Relaxed crystal structures

Ba2TiO4 (Fmm2), relaxed in PBEsol:
{"group": "Fmm2", "cell": {"a": 13.197, "b": 5.633, "c": 5.636}, "sites": [["Ba", "8d", 0.3554, 0, 0], ["Ti", "4a", 0, 0, 0.006], ["O", "8d", 0.1492, 0, 0.9929], ["O", "8c", 0, 0.2481, 0.2437]]}

Ba13La2Ti16O48 (R3m), relaxed in r2SCAN:
{"group": "R3m", "cell": {"a": 11.28, "c": 27.76}, "sites": [["La", "3a", 0, 0, 0.2544], ["La", "3a", 0, 0, 0.7528], ["Ba", "3a", 0, 0, 0.5], ["Ba", "9b", 0.1654, 0.3308, 0.083], ["Ba", "9b", 0.8338, 0.6676, 0.9175], ["Ba", "9b", 0.8335, 0.667, 0.1666], ["Ba", "9b", 0.1669, 0.3338, 0.3334], ["Ti", "3a", 0, 0, 0.1275], ["Ti", "3a", 0, 0, 0.8808], ["Ti", "9b", 0.8365, 0.673, 0.0443], ["Ti", "9b", 0.1621, 0.3242, 0.9622], ["Ti", "3a", 0, 0, 0.377], ["Ti", "3a", 0, 0, 0.6288], ["Ti", "9b", 0.5008, 0.0016, 0.1272], ["Ti", "9b", 0.4987, 0.9974, 0.8781], ["O", "9b", 0.9131, 0.8262, 0.0825], ["O", "9b", 0.0841, 0.1682, 0.9126], ["O", "18c", 0.743, -0.0027, 0.9976], ["O", "9b", 0.2478, 0.4956, 0.2466], ["O", "9b", 0.7491, 0.4982, 0.746], ["O", "18c", 0.0796, 0.6631, 0.1631], ["O", "9b", 0.081, 0.162, 0.1647], ["O", "9b", 0.9187, 0.8374, 0.8278], ["O", "9b", 0.7475, 0.495, 0.9976], ["O", "9b", 0.2517, 0.5034, 0.9936], ["O", "18c", 0.9082, 0.3314, 0.08], ["O", "18c", 0.0885, 0.6647, 0.9133]]}

Ba9La2Ti12O36 (P3m1), relaxed in r2SCAN:
{"group": "P3m1", "cell": {"a": 11.253, "c": 6.925}, "sites": [["Ba", "3d", 0.5002, 0.4998, 0], ["Ba", "3d", 0.1654, 0.8346, 0.3319], ["Ba", "3d", 0.8339, 0.1661, 0.6717], ["La", "1c", "2/3", "1/3", 0.3428], ["La", "1b", "1/3", "2/3", 0.6858], ["Ti", "1a", 0, 0, 0.5212], ["Ti", "1c", "2/3", "1/3", 0.8489], ["Ti", "1b", "1/3", "2/3", 0.174], ["Ti", "3d", 0.8373, 0.1627, 0.1794], ["Ti", "3d", 0.1612, 0.8388, 0.8479], ["Ti", "3d", 0.4995, 0.5005, 0.5078], ["O", "3d", 0.9133, 0.0867, 0.3337], ["O", "3d", 0.0843, 0.9157, 0.6549], ["O", "6e", 0.2543, -0.0026, 0.9924], ["O", "3d", 0.5845, 0.4155, 0.645], ["O", "3d", 0.7475, 0.2525, 0.9917], ["O", "6e", 0.9092, 0.3316, 0.322], ["O", "3d", 0.252, 0.748, 0.9753], ["O", "3d", 0.4151, 0.5849, 0.3214], ["O", "6e", 0.5769, 0.664, 0.6521]]}

Ba9La2Ti12O36 (Cm), relaxed in r2SCAN:
{"group": "Cm", "cell": {"a": 19.541, "b": 11.226, "c": 6.931, "beta": 89.56}, "sites": [["La", "2a", 0.1679, 0, 0.3478], ["La", "2a", 0.838, 0, 0.6853], ["Ba", "2a", 0.5006, 0, 0.0026], ["Ba", "4b", 0.25, 0.2496, -0.0013], ["Ba", "4b", 0.9174, 0.2485, 0.3322], ["Ba", "2a", 0.6662, 0, 0.3285], ["Ba", "4b", 0.5833, 0.2509, 0.6718], ["Ba", "2a", 0.3336, 0, 0.6697], ["Ti", "2a", 0.001, 0, 0.517], ["Ti", "2a", 0.5008, 0, 0.5121], ["Ti", "4b", 0.2507, 0.2522, 0.5072], ["Ti", "2a", 0.3339, 0, 0.174], ["Ti", "2a", 0.8376, 0, 0.1789], ["Ti", "4b", 0.5816, 0.2585, 0.1799], ["Ti", "2a", 0.6669, 0, 0.8433], ["Ti", "2a", 0.1627, 0, 0.8529], ["Ti", "4b", 0.9203, 0.2446, 0.8486], ["O", "2a", 0.911, 0, 0.3404], ["O", "4b", 0.0444, 0.1237, 0.3328], ["O", "2a", 0.086, 0, 0.6438], ["O", "4b", 0.955, 0.1224, 0.6537], ["O", "4b", -0.0015, 0.2515, 0.9917], ["O", "4b", 0.1267, 0.1238, 0.9956], ["O", "4b", 0.8723, 0.1228, 0.9797], ["O", "2a", 0.5819, 0, 0.6531], ["O", "4b", 0.7101, 0.1241, 0.6485], ["O", "2a", 0.7518, 0, 0.9697], ["O", "4b", 0.627, 0.1234, 0.9864], ["O", "4b", 0.6648, 0.2586, 0.3212], ["O", "4b", 0.7911, 0.1235, 0.318], ["O", "4b", 0.5422, 0.1284, 0.3222], ["O", "2a", 0.2462, 0, 0.993], ["O", "4b", 0.3745, 0.1284, 0.9891], ["O", "2a", 0.4137, 0, 0.3217], ["O", "4b", 0.2883, 0.1205, 0.3216], ["O", "4b", 0.3312, 0.2581, 0.6509], ["O", "4b", 0.4586, 0.1245, 0.6554], ["O", "4b", 0.2076, 0.1238, 0.6456]]}
